Crystal record: Pt4Cu2Se3S3 (P3m1)

This crystal was built from Pt2AgSe3 (P-3m1; itself a constructed crystal) by replacing 50% of the Se by S in an ordered pattern, then replacing Ag by Cu.

Our DFT code relaxed the cell in r2SCAN, with our DFT code's soft PAW datasets, plane waves to 500 eV, Gaussian smearing of 0.1 eV. That geometry also served for TASK (VASP). A copy was also relaxed with PBEsol (our DFT code) and the machine-learned potential MACE-MPA-0.

Computing times, on virtual CPUs of a shared AMD EPYC server
Method | k-points | One run
r2SCAN (our DFT code) | 5×5×6 | 86 s on 1 CPU
r2SCAN (VASP) | 5×5×6 | not given
PBEsol (our DFT code) | 5×5×6 | 46 s on 1 CPU
TASK (VASP) | 5×5×6 | not given
HSE03 (our DFT code) | 5×5×6 | 1.7 min on 8 CPUs
MACE-MPA-0 | n/a | under 1 s on 1 CPU
One run is the wall time to compute the 12-atom cell from scratch, at fixed geometry with those k-points, plus any analysis of its bands, orbitals and charges, which differs between methods.

The formation energy's elemental references include the S8 molecule. TASK is a meta-GGA for band gaps, whose exchange depends strongly on the kinetic energy density, with LDA correlation. The density of states is a broadened average over interpolated bands, and can be 20% or more from the value at the Fermi level itself.

The crystal is trigonal (P3m1). Its primitive cell in extended XYZ format, in Å:
12
Lattice="7.2499 0 0 -3.6249 6.2786 0 0 0 4.7771" pbc="T T T"
S 1.93 1.114 3.557
S 5.32 1.114 3.557
S 3.625 4.05 3.557
Se 1.731 5.185 1.233
Se -1.731 5.185 1.233
Se 0 2.187 1.233
Cu 3.625 2.093 1.771
Cu 0 4.186 3.147
Pt 0 0 4.701
Pt 1.853 3.116 4.743
Pt 3.625 0.047 4.743
Pt 5.397 3.116 4.743

Formation energy (eV/atom): r2SCAN gives −0.314, PBEsol gives −0.260, MACE-MPA-0 gives −0.237
Volume per atom (Å³): r2SCAN gives 18.12, PBEsol gives 17.37, MACE-MPA-0 gives 18.38
Density of states within 0.4 eV of E_F (states/eV per atom): r2SCAN gives 0.30, PBEsol gives 0.37, TASK gives 0.25

It has no band gap in r2SCAN.

At 0 K, MACE-MPA-0 finds it unstable against strain.